Relaxed structures from a DFT study of AlH3(N(CH3)3) adsorbed on Al/Ni-terminated NiAl(110) precovered with 3.2 CH2CHCH2 per nm²

They can include metastable forms and reference structures, such as a clean host or a free molecule. Learned potentials proposed many of the starting structures, and made any amorphous part.

A slab (Al33C12H27NNi32), relaxed in rev-vdW-DF2 with the first 32 atoms held:
105
Lattice="9.9787 0 0 -3.3262 9.408 0 0 0 25" pbc="T T F"
Ni 0 0 6
Al 2.495 0 6
Ni 4.989 0 6
Al 7.484 0 6
Al -0.832 2.352 6
Ni 1.663 2.352 6
Al 4.158 2.352 6
Ni 6.652 2.352 6
Ni -1.663 4.704 6
Al 0.832 4.704 6
Ni 3.326 4.704 6
Al 5.821 4.704 6
Al -2.495 7.056 6
Ni 0 7.056 6
Al 2.495 7.056 6
Ni 4.989 7.056 6
Al 0.832 1.176 8.037
Ni 3.326 1.176 8.037
Al 5.821 1.176 8.037
Ni 8.316 1.176 8.037
Ni 0 3.528 8.037
Al 2.495 3.528 8.037
Ni 4.989 3.528 8.037
Al 7.484 3.528 8.037
Al -0.832 5.88 8.037
Ni 1.663 5.88 8.037
Al 4.158 5.88 8.037
Ni 6.653 5.88 8.037
Ni -1.663 8.232 8.037
Al 0.832 8.232 8.037
Ni 3.326 8.232 8.037
Al 5.821 8.232 8.037
Ni 4.989 0.005 10.029
Ni 9.965 0.006 10.031
Ni 1.677 2.372 10.044
Ni 6.67 2.357 9.999
Al 5.768 4.668 10.029
Ni 4.967 7.053 10.011
Al 2.492 0.002 10.074
Al 7.484 0.004 10.056
Al -0.833 2.367 10.079
Al 4.149 2.376 10.081
Ni -1.672 4.731 10.084
Al 0.792 4.701 10.118
Ni 3.294 4.732 10.102
Al -2.476 7.099 10.071
Al 2.477 7.076 10.081
Ni -0.039 7.011 10.171
Ni 6.605 5.862 11.847
Al 0.857 1.155 11.974
Al 5.822 1.214 11.967
Al 7.4 3.55 11.999
Al 2.405 3.589 12.047
Al 5.775 8.236 12.026
Al 0.752 8.326 12.017
Ni 8.284 1.196 12.106
Ni 3.342 1.258 12.137
Al 4.224 5.89 12.085
Ni 1.639 5.978 12.12
Ni -1.755 8.296 12.22
Ni 3.255 8.353 12.153
Ni -0.046 3.37 12.265
Ni 4.94 3.52 12.264
Al -0.874 5.818 12.252
H 1.45 5.871 13.739
H 3.142 8.653 13.733
Al 2.795 6.937 13.979
C 3.691 1.499 14.13
C 8.404 1.492 14.122
H 4.179 6 14.055
C 8.95 2.849 14.184
C 3.99 2.938 14.174
C -1.249 7.671 14.205
C -2.393 8.5 14.194
C 0.354 3.148 14.287
C 5.3 3.47 14.3
C -1.307 6.201 14.253
H 3.149 3.611 14.401
H 8.246 3.659 14.416
H 1.041 0.123 14.537
H 4.54 0.897 14.496
H 7.396 1.398 14.545
H 7.664 5.839 14.516
H 6.629 8.041 14.478
H -0.296 8.152 14.451
H 9.059 0.734 14.566
H 1.026 2.337 14.589
H 6.083 2.783 14.633
H 5.423 4.5 14.638
H 2.78 1.217 14.678
H 0.648 4.13 14.661
H -0.546 5.742 14.903
N 2.731 7.113 16.042
H 3.99 8.822 16.014
H 4.845 7.253 16.088
H 1.545 8.871 16.056
H 0.635 7.338 16.248
H 1.799 5.232 16.337
H 3.587 5.189 16.285
C 3.975 7.816 16.454
C 1.552 7.876 16.521
C 2.715 5.754 16.642
H 4.016 7.889 17.554
H 1.597 7.987 17.618
H 2.745 5.831 17.742

A slab (Al33C12H27NNi32), relaxed in rev-vdW-DF2 with the first 32 atoms held:
105
Lattice="9.9787 0 0 -3.3262 9.408 0 0 0 25" pbc="T T F"
Ni 0 0 6
Al 2.495 0 6
Ni 4.989 0 6
Al 7.484 0 6
Al -0.832 2.352 6
Ni 1.663 2.352 6
Al 4.158 2.352 6
Ni 6.652 2.352 6
Ni -1.663 4.704 6
Al 0.832 4.704 6
Ni 3.326 4.704 6
Al 5.821 4.704 6
Al -2.495 7.056 6
Ni 0 7.056 6
Al 2.495 7.056 6
Ni 4.989 7.056 6
Al 0.832 1.176 8.037
Ni 3.326 1.176 8.037
Al 5.821 1.176 8.037
Ni 8.316 1.176 8.037
Ni 0 3.528 8.037
Al 2.495 3.528 8.037
Ni 4.989 3.528 8.037
Al 7.484 3.528 8.037
Al -0.832 5.88 8.037
Ni 1.663 5.88 8.037
Al 4.158 5.88 8.037
Ni 6.653 5.88 8.037
Ni -1.663 8.232 8.037
Al 0.832 8.232 8.037
Ni 3.326 8.232 8.037
Al 5.821 8.232 8.037
Al 2.511 0.02 10.02
Ni -1.647 4.712 10.038
Al 0.831 4.697 10.023
Ni 3.376 4.678 10.011
Al 2.504 7.036 9.996
Al 7.486 0.019 10.097
Al 4.169 2.327 10.077
Ni 6.623 2.322 10.083
Ni 1.674 2.363 10.059
Al 9.144 2.353 10.062
Al 5.831 4.717 10.069
Al 7.475 7.034 10.07
Ni 0.038 7.091 10.056
Ni 5.033 7.081 10.113
Ni 6.598 9.377 10.076
Ni 1.631 9.374 10.158
Ni 1.674 5.888 11.919
Ni 3.26 8.132 11.906
Ni -1.616 8.264 11.868
Al 0.818 1.148 11.976
Al 2.471 3.607 12.026
Al 7.46 3.559 11.971
Al -0.798 5.893 12.042
Ni 3.196 1.21 12.099
Ni 4.967 3.538 12.097
Ni 0.026 3.567 12.082
Al 4.122 5.88 12.062
Al 5.911 1.06 12.16
Ni 8.354 1.317 12.208
Ni 6.719 5.847 12.162
Al 5.777 8.275 12.239
Al 0.819 8.163 12.503
H 2.911 1.074 13.643
H 5.306 3.662 13.649
Al 4.3 2.21 13.914
H 5.587 1.147 14.047
C -0.481 1.865 14.111
C 0.053 3.222 14.093
C 7.331 5.617 14.15
C 8.114 1.562 14.229
C 6.151 6.394 14.161
C 6.112 7.861 14.25
H 0.227 1.049 14.327
H 5.211 5.874 14.379
H 7.458 2.384 14.534
H 1.078 3.298 14.473
H 7.258 4.572 14.469
H -1.714 6.099 14.461
H 7.817 0.598 14.641
H -0.575 3.974 14.584
C 0.677 8.109 14.6
H -2.912 8.289 14.594
H 1.369 8.947 14.806
H 5.273 8.224 14.861
H -0.348 8.398 14.888
H 2.144 6.564 15.045
C 1.124 6.893 15.293
H 2.647 4.247 15.435
H 4.348 4.685 15.759
H 1.929 1.906 15.906
N 3.934 2.611 15.898
C 3.521 4.032 16.064
C 0.404 6.155 16.16
H 3.163 0.677 16.326
H 5.983 3.028 16.264
C 2.867 1.727 16.447
H -0.612 6.442 16.446
H 5.495 1.334 16.566
H 0.795 5.241 16.611
C 5.189 2.383 16.665
H 3.27 4.225 17.121
H 2.72 1.954 17.517
H 5.022 2.626 17.728

A slab (Al33C12H27NNi32), relaxed in rev-vdW-DF2 with the first 32 atoms held:
105
Lattice="9.9787 0 0 -3.3262 9.408 0 0 0 25" pbc="T T F"
Ni 0 0 6
Al 2.495 0 6
Ni 4.989 0 6
Al 7.484 0 6
Al -0.832 2.352 6
Ni 1.663 2.352 6
Al 4.158 2.352 6
Ni 6.652 2.352 6
Ni -1.663 4.704 6
Al 0.832 4.704 6
Ni 3.326 4.704 6
Al 5.821 4.704 6
Al -2.495 7.056 6
Ni 0 7.056 6
Al 2.495 7.056 6
Ni 4.989 7.056 6
Al 0.832 1.176 8.037
Ni 3.326 1.176 8.037
Al 5.821 1.176 8.037
Ni 8.316 1.176 8.037
Ni 0 3.528 8.037
Al 2.495 3.528 8.037
Ni 4.989 3.528 8.037
Al 7.484 3.528 8.037
Al -0.832 5.88 8.037
Ni 1.663 5.88 8.037
Al 4.158 5.88 8.037
Ni 6.653 5.88 8.037
Ni -1.663 8.232 8.037
Al 0.832 8.232 8.037
Ni 3.326 8.232 8.037
Al 5.821 8.232 8.037
Ni 6.651 2.382 10.003
Ni 8.307 4.674 10.017
Al 5.822 4.773 10.032
Ni -0.016 7.047 10.023
Ni 6.647 9.377 10.014
Al 2.466 0.016 10.068
Ni 4.979 0.017 10.064
Al 7.465 0.045 10.096
Al 4.11 2.347 10.07
Al 9.131 2.331 10.09
Ni 1.669 2.403 10.138
Al 0.82 4.707 10.085
Ni 3.296 4.712 10.094
Al 2.479 7.073 10.082
Ni 4.965 7.092 10.075
Al 7.456 7.051 10.083
Ni 4.991 3.605 11.868
Al 0.807 1.154 11.997
Al 5.773 1.271 12.021
Al 7.381 3.591 12.024
Al -0.883 5.867 11.976
Al 0.703 8.28 11.985
Al 5.717 8.324 12.038
Ni -0.105 3.534 12.102
Al 4.161 5.896 12.07
Ni 1.514 6.001 12.142
Ni -1.765 8.208 12.137
Ni 3.202 8.331 12.14
Ni 3.303 1.155 12.179
Al 2.425 3.639 12.223
Ni 8.283 1.256 12.316
Ni 6.621 5.946 12.265
H 1.23 5.961 13.748
H 3.058 8.569 13.744
Al 2.696 6.891 14.004
C 3.954 0.885 14.132
C -0.342 3.314 14.121
H 4.048 5.931 14.084
C -1.875 7.842 14.137
C 2.854 1.769 14.169
C 8.455 2.455 14.199
C 2.984 3.231 14.181
C 6.86 7.062 14.175
C 6.811 5.651 14.303
C 8.506 1.051 14.361
H 4.937 1.276 14.428
H 7.488 2.941 14.398
H 4.013 3.569 14.38
H 5.934 7.619 14.387
H 0.453 9.258 14.431
H 1.884 1.351 14.465
H -1.015 7.266 14.521
H 0.535 2.839 14.573
H -0.479 4.312 14.561
H 7.729 5.155 14.632
H 7.609 0.536 14.706
H 9.45 0.608 14.698
H 5.888 5.184 14.653
H -1.945 8.803 14.667
H 2.265 3.736 14.835
N 2.558 7.041 16.099
H 0.545 7.705 16.153
H 4.123 8.469 16.221
H 1.773 9.008 16.18
H 1.273 5.363 16.272
H 4.651 6.761 16.291
H 3.019 4.992 16.371
C 1.525 8.005 16.547
C 3.882 7.474 16.616
C 2.24 5.706 16.664
H 3.856 7.516 17.719
H 1.482 8.02 17.65
H 2.191 5.771 17.765

A slab (Al33C12H27NNi32), relaxed in rev-vdW-DF2 with the first 32 atoms held:
105
Lattice="9.9787 0 0 -3.3262 9.408 0 0 0 25" pbc="T T F"
Ni 0 0 6
Al 2.495 0 6
Ni 4.989 0 6
Al 7.484 0 6
Al -0.832 2.352 6
Ni 1.663 2.352 6
Al 4.158 2.352 6
Ni 6.652 2.352 6
Ni -1.663 4.704 6
Al 0.832 4.704 6
Ni 3.326 4.704 6
Al 5.821 4.704 6
Al -2.495 7.056 6
Ni 0 7.056 6
Al 2.495 7.056 6
Ni 4.989 7.056 6
Al 0.832 1.176 8.037
Ni 3.326 1.176 8.037
Al 5.821 1.176 8.037
Ni 8.316 1.176 8.037
Ni 0 3.528 8.037
Al 2.495 3.528 8.037
Ni 4.989 3.528 8.037
Al 7.484 3.528 8.037
Al -0.832 5.88 8.037
Ni 1.663 5.88 8.037
Al 4.158 5.88 8.037
Ni 6.653 5.88 8.037
Ni -1.663 8.232 8.037
Al 0.832 8.232 8.037
Ni 3.326 8.232 8.037
Al 5.821 8.232 8.037
Al -0.813 2.362 10.015
Ni 1.676 2.353 10.047
Al -2.465 7.07 10.01
Ni 6.64 9.36 10.025
Al 2.516 0.012 10.064
Al 4.172 2.352 10.091
Ni 6.668 2.385 10.088
Al 0.83 4.711 10.06
Ni 3.323 4.727 10.053
Al 5.797 4.675 10.05
Ni 8.312 4.667 10.062
Ni 0.04 7.048 10.068
Al 2.515 7.066 10.099
Ni 5.01 7.115 10.102
Ni 1.63 9.379 10.096
Al 4.117 9.379 10.063
Ni 8.328 1.165 11.848
Ni 6.66 5.909 11.841
Al 0.798 1.137 11.972
Al 5.804 1.189 12.024
Al 2.524 3.527 11.987
Al -0.918 5.882 12.036
Al 4.188 5.906 12.03
Ni -1.637 8.204 11.972
Ni 0.075 3.45 12.068
Ni 1.725 5.826 12.13
Al 0.83 8.169 12.11
Ni 3.253 1.267 12.197
Al 7.552 3.511 12.207
Ni 4.971 3.603 12.206
Ni 3.311 8.289 12.237
Al 5.902 8.243 12.289
H -0.002 3.16 13.632
H 1.822 6.009 13.741
Al 0.522 4.833 13.933
H -0.874 5.774 13.937
C -0.313 8.478 13.883
H -1.421 8.331 13.958
C 3.404 0.467 14.125
C 2.47 1.526 14.11
C 4.874 4.42 14.128
C 5.66 3.237 14.189
C 7.135 3.326 14.223
H 1.411 1.282 14.284
H 5.415 5.35 14.341
C 4.211 7.832 14.315
C 3.117 8.718 14.291
C 5.616 8.22 14.37
H 3.856 4.402 14.521
H 3.967 6.78 14.487
H 0.158 7.731 14.54
H 6.635 0.346 14.591
H 4.379 0.638 14.582
H 5.178 2.333 14.57
H 7.627 2.416 14.598
H 2.768 2.483 14.551
H 2.159 8.314 14.622
H 7.502 4.223 14.752
H 6.284 7.475 14.824
H 5.79 9.228 14.774
N 0.623 4.642 16.037
H 0.88 2.532 16.053
H -0.818 3.084 16.103
H 2.68 4.133 16.178
H 2.335 5.888 16.198
H -1.322 5.46 16.288
H 0.004 6.652 16.351
C 0.197 3.282 16.468
C 1.993 4.904 16.547
C -0.3 5.639 16.645
H 0.212 3.224 17.57
H 1.991 4.881 17.651
H -0.265 5.547 17.744

A slab (Al33C12H27NNi32), relaxed in rev-vdW-DF2 with the first 32 atoms held:
105
Lattice="9.9787 0 0 -3.3262 9.408 0 0 0 25" pbc="T T F"
Ni 0 0 6
Al 2.495 0 6
Ni 4.989 0 6
Al 7.484 0 6
Al -0.832 2.352 6
Ni 1.663 2.352 6
Al 4.158 2.352 6
Ni 6.652 2.352 6
Ni -1.663 4.704 6
Al 0.832 4.704 6
Ni 3.326 4.704 6
Al 5.821 4.704 6
Al -2.495 7.056 6
Ni 0 7.056 6
Al 2.495 7.056 6
Ni 4.989 7.056 6
Al 0.832 1.176 8.037
Ni 3.326 1.176 8.037
Al 5.821 1.176 8.037
Ni 8.316 1.176 8.037
Ni 0 3.528 8.037
Al 2.495 3.528 8.037
Ni 4.989 3.528 8.037
Al 7.484 3.528 8.037
Al -0.832 5.88 8.037
Ni 1.663 5.88 8.037
Al 4.158 5.88 8.037
Ni 6.653 5.88 8.037
Ni -1.663 8.232 8.037
Al 0.832 8.232 8.037
Ni 3.326 8.232 8.037
Al 5.821 8.232 8.037
Ni 9.964 0.029 10.024
Ni 6.651 2.335 10.048
Al 0.811 4.641 10.028
Ni 3.352 4.685 10.02
Al 5.825 4.716 10.034
Ni 8.291 4.724 9.983
Ni 4.988 7.077 10.03
Al 7.468 0.009 10.085
Ni 1.691 2.318 10.09
Al 4.181 2.339 10.078
Al -0.816 2.368 10.091
Al -2.482 7.069 10.07
Ni 0.022 7.071 10.106
Al 2.505 7.089 10.08
Al -0.83 9.371 10.109
Ni 1.642 9.383 10.22
Ni 1.631 5.797 11.87
Al 0.874 1.103 12.034
Al 7.487 3.547 11.97
Al 2.494 3.579 12.036
Al -0.8 5.787 11.995
Al 4.149 5.904 12.017
Al 5.811 8.261 11.967
Ni 3.299 1.227 12.111
Al 5.937 1.151 12.131
Ni 8.373 1.221 12.14
Ni 5.001 3.653 12.105
Ni 6.681 5.86 12.068
Ni 3.417 8.179 12.211
Ni 0.034 3.472 12.318
Ni -1.776 8.12 12.262
Al 0.781 8.203 12.261
H 3.156 1.059 13.694
H 5.242 3.854 13.653
Al 4.372 2.32 13.918
H 5.73 1.4 14.072
C 8.518 1.529 14.147
C 7.004 5.96 14.088
C 3.836 7.349 14.092
C -0.183 2.243 14.183
C -1.904 6.954 14.166
C 1.322 7.809 14.239
C 2.733 8.226 14.219
H 0.713 1.625 14.348
H 3.662 6.283 14.3
C -2.116 8.349 14.294
C -0.046 3.644 14.364
H -0.896 6.581 14.392
H 7.682 2.127 14.542
H 7.288 4.976 14.484
H 1.204 6.735 14.461
H 4.792 7.707 14.484
H 8.538 0.549 14.646
H 6.067 6.281 14.557
H 6.866 8.684 14.603
H 2.958 9.225 14.595
H 0.911 4.045 14.703
H -0.913 4.195 14.739
H -1.302 8.963 14.68
H 0.701 8.413 14.921
H 2.808 4.416 15.504
H 4.536 4.791 15.76
N 4.042 2.74 15.927
H 2.009 2.132 15.983
C 3.696 4.174 16.103
H 6.117 3.059 16.228
H 3.193 0.838 16.335
C 2.954 1.899 16.489
H 5.558 1.398 16.568
C 5.304 2.462 16.662
H 3.49 4.383 17.167
H 2.848 2.1 17.569
H 5.178 2.725 17.726

A slab (Al33C12H27NNi32), relaxed in rev-vdW-DF2 with the first 32 atoms held:
105
Lattice="9.9787 0 0 -3.3262 9.408 0 0 0 25" pbc="T T F"
Ni 0 0 6
Al 2.495 0 6
Ni 4.989 0 6
Al 7.484 0 6
Al -0.832 2.352 6
Ni 1.663 2.352 6
Al 4.158 2.352 6
Ni 6.652 2.352 6
Ni -1.663 4.704 6
Al 0.832 4.704 6
Ni 3.326 4.704 6
Al 5.821 4.704 6
Al -2.495 7.056 6
Ni 0 7.056 6
Al 2.495 7.056 6
Ni 4.989 7.056 6
Al 0.832 1.176 8.037
Ni 3.326 1.176 8.037
Al 5.821 1.176 8.037
Ni 8.316 1.176 8.037
Ni 0 3.528 8.037
Al 2.495 3.528 8.037
Ni 4.989 3.528 8.037
Al 7.484 3.528 8.037
Al -0.832 5.88 8.037
Ni 1.663 5.88 8.037
Al 4.158 5.88 8.037
Ni 6.653 5.88 8.037
Ni -1.663 8.232 8.037
Al 0.832 8.232 8.037
Ni 3.326 8.232 8.037
Al 5.821 8.232 8.037
Ni 4.978 0.021 10.005
Al 7.506 0.012 10.047
Ni 6.671 2.341 10.034
Al 5.782 4.673 10.046
Al 2.483 7.072 10.005
Ni 4.976 7.054 9.998
Ni -3.321 9.406 10.047
Al -0.826 2.356 10.094
Ni 1.693 2.352 10.055
Al 4.171 2.373 10.091
Ni -1.662 4.723 10.101
Al 0.795 4.682 10.1
Ni 3.325 4.702 10.051
Ni -0.042 7.032 10.148
Al -2.479 7.081 10.099
Al -0.817 9.396 10.098
Ni 6.575 5.847 11.902
Ni 1.704 5.96 11.927
Ni 3.31 8.23 11.948
Al 0.877 1.149 11.991
Al 5.851 1.123 12.015
Al 7.418 3.543 12.021
Ni 3.387 1.25 12.122
Al 2.428 3.612 12.054
Al 4.135 5.938 12.1
Al 5.775 8.214 12.063
Al 0.854 8.27 12.089
Ni 8.29 1.181 12.154
Al -0.814 5.826 12.25
Ni -1.715 8.297 12.215
Ni -0.014 3.386 12.26
Ni 4.959 3.561 12.262
C 3.777 1.485 14.115
C 8.448 1.49 14.168
C -0.986 2.848 14.199
C 4.006 2.931 14.175
C -1.121 7.696 14.22
C -2.272 8.508 14.219
C 0.395 3.162 14.285
C 5.279 3.536 14.311
C -1.144 6.231 14.26
H 3.131 3.561 14.399
H 8.289 3.658 14.435
H 4.623 0.904 14.513
H 6.757 8.044 14.504
H -0.167 8.175 14.476
H 1.156 0.132 14.564
H 9.118 0.736 14.599
H 2.864 1.165 14.635
H 7.454 1.399 14.622
H 1.071 2.347 14.568
H 6.106 2.897 14.634
H 7.849 5.834 14.554
H 0.684 4.129 14.699
H 5.339 4.564 14.673
H -0.343 5.814 14.884
H 3.639 7.947 15.023
H 3.522 6.184 15.222
H 5.109 7.001 15.447
C 4.018 7.09 15.598
H 1.302 8.554 16.302
H 1.313 5.834 16.61
N 3.707 7.26 17.036
H 3.858 9.367 16.951
Al 1.665 7.284 17.229
H 3.829 5.187 17.429
H 5.383 8.53 17.398
C 4.286 8.534 17.524
H 5.362 6.086 17.691
C 4.265 6.122 17.804
H 4.039 8.661 18.585
H 1.491 7.465 18.817
H 4.008 6.239 18.864
